Relaxed surfaces of ScB3 (P6/mmm)

Miller indices refer to the conventional cell with roughly a = 5.3 Å, c = 3.5 Å. A slab's termination, or an adsorbate's site, needn't be the most stable one. Unless it was free, the lattice is the bulk crystal's, which may come from another functional.

A (11-22) slab (42 B and 14 Sc atoms), relaxed in r2SCAN:
56
Lattice="6.3987 0 0 0 9.1203 0 0 0 24.8732" pbc="T T F"
Sc 4.688 3.038 8.069
Sc 4.688 6.082 8.069
B 0.52 0 8.781
B 0.669 3.059 8.812
B 0.669 6.062 8.812
B 6.221 4.56 8.976
B 6.254 1.508 9.051
B 6.254 7.613 9.051
B 5.404 0 9.497
Sc 2.215 1.455 9.496
Sc 2.215 7.666 9.496
B 2.14 3.72 9.589
B 2.14 5.4 9.589
B 4.656 1.534 9.91
B 4.738 4.56 9.923
B 4.656 7.587 9.91
B 3.871 3.075 10.29
B 3.871 6.045 10.29
B 3.968 0 10.437
Sc 6.383 3.021 11.064
Sc 6.383 6.099 11.064
B 2.424 3.04 11.344
B 2.424 6.08 11.344
B 2.521 0 11.462
B 1.771 1.492 11.923
B 1.735 4.56 11.919
B 1.771 7.629 11.923
Sc 4.232 1.575 12.437
Sc 4.232 7.546 12.437
B 0.294 1.492 12.95
B 0.294 7.629 12.95
B 0.331 4.56 12.955
B 5.943 0 13.411
B 6.04 3.04 13.529
B 6.04 6.08 13.529
Sc 2.081 3.021 13.809
Sc 2.081 6.099 13.809
B 4.496 0 14.436
B 4.593 3.075 14.583
B 4.593 6.045 14.583
B 3.808 1.534 14.963
B 3.726 4.56 14.951
B 3.808 7.587 14.963
B 6.324 3.72 15.285
B 6.324 5.4 15.285
B 3.06 0 15.376
Sc 6.249 1.455 15.377
Sc 6.249 7.666 15.377
B 2.21 1.508 15.822
B 2.21 7.613 15.822
B 2.243 4.56 15.897
B 1.545 0 16.093
B 1.396 3.059 16.061
B 1.396 6.062 16.061
Sc 3.776 3.038 16.804
Sc 3.776 6.082 16.804

A (30-32) slab (54 B and 18 Sc atoms), relaxed in r2SCAN:
72
Lattice="5.2656 0 0 0 14.2171 0 0 0 26.563" pbc="T T F"
Sc 2.555 11.199 8.563
Sc 2.793 1.237 8.71
B 3.443 13.278 9.013
B 1.674 13.377 8.972
B 0.756 0.611 9.574
Sc 0.177 4.846 9.733
B 0.781 11.931 9.668
B 1.025 2.37 9.754
B 4.521 7.136 9.785
Sc 4.991 9.487 9.774
B 4.344 11.987 9.772
B 0.932 7.397 9.893
B 4.451 0.113 10.088
B 4.729 2.049 10.057
B 2.995 7.65 10.312
B 1.845 8.87 10.451
B 1.744 10.725 10.696
B 3.644 6.049 10.785
B 1.872 6.14 10.784
B 3.486 10.927 10.873
B 3.52 1.343 10.984
B 1.809 1.363 11.003
Sc 2.737 3.733 10.968
Sc 2.6 13.225 11.152
B 0.904 9.799 11.941
B 4.515 5.129 12.044
B 0.986 5.153 12.028
B 4.402 9.91 12.04
B 4.448 0.299 12.077
Sc 0.058 7.522 12.131
Sc 0.03 12.226 12.098
B 0.941 0.411 12.211
B 1.87 4.159 13.228
B 3.629 4.167 13.24
Sc 2.714 6.535 13.183
B 1.797 8.938 13.197
B 3.557 8.921 13.172
Sc 2.71 1.791 13.301
B 3.545 13.578 13.302
B 1.788 13.651 13.346
B 4.394 7.921 14.309
Sc 0.029 0.803 14.369
B 4.502 3.204 14.435
B 0.885 8.016 14.404
Sc 0.063 10.314 14.416
B 0.963 3.195 14.46
B 4.406 12.629 14.478
B 0.913 12.759 14.588
Sc 2.683 9.309 15.353
Sc 2.74 4.59 15.517
B 1.788 6.939 15.5
B 3.523 6.986 15.514
B 1.848 2.213 15.716
B 3.616 2.265 15.667
B 3.519 11.618 15.668
B 1.771 11.843 15.823
B 3.004 0.671 16.13
B 1.823 13.698 16.058
B 0.719 5.928 16.3
B 0.78 8.206 16.36
B 0.908 0.964 16.602
B 4.503 1.199 16.685
Sc 0.093 3.505 16.772
B 4.399 6.024 16.766
B 0.817 10.558 16.778
B 4.38 10.602 16.798
Sc 4.994 13.096 16.755
B 4.453 7.869 16.889
B 1.745 9.266 17.446
B 3.476 9.198 17.564
Sc 2.48 7.034 17.723
Sc 2.569 11.336 17.952

A (20-21) slab (36 B and 12 Sc atoms), relaxed in r2SCAN:
48
Lattice="5.2656 0 0 2.6328 8.5825 0 0 0 27.1361" pbc="T T F"
Sc 2.457 0.985 8.417
Sc 5.255 5.236 8.964
B 4.483 7.454 9.007
B 6.204 7.538 8.958
B 4.293 2.276 9.147
B 4.503 0.481 9.308
B 5.717 1.872 9.766
B 7.069 6.28 9.935
B 3.454 8.561 9.928
B 3.548 6.416 10.016
Sc 2.738 3.946 10.311
B 1.787 1.444 10.623
B 3.548 1.498 10.619
B 4.446 5.416 11.221
B 6.194 5.407 11.185
Sc 5.353 7.803 11.167
B 0.878 0.628 11.911
B 4.396 0.745 12.022
Sc 2.685 6.956 12.267
B 1.79 4.583 12.488
B 3.555 4.578 12.497
Sc 2.655 2.261 12.853
B 4.428 8.477 13.27
B 6.186 8.523 13.295
B 4.428 3.815 13.794
B 6.186 3.77 13.769
Sc 5.288 1.45 14.212
B 3.555 7.716 14.568
B 7.056 7.71 14.577
Sc 2.686 5.337 14.798
B 1.764 2.965 15.043
B 3.511 3.082 15.154
B 4.446 6.877 15.844
Sc 5.353 4.49 15.898
B 6.194 6.885 15.88
B 0.915 2.212 16.445
B 4.42 2.266 16.443
Sc 2.738 8.348 16.753
B 3.549 5.877 17.05
B 3.454 3.731 17.136
B 7.069 6.013 17.13
B 3.084 1.838 17.298
B 1.87 3.23 17.757
B 1.66 1.435 17.918
B 4.483 4.838 18.058
B 6.204 4.755 18.107
Sc 5.255 7.057 18.1
Sc 5.09 2.725 18.647
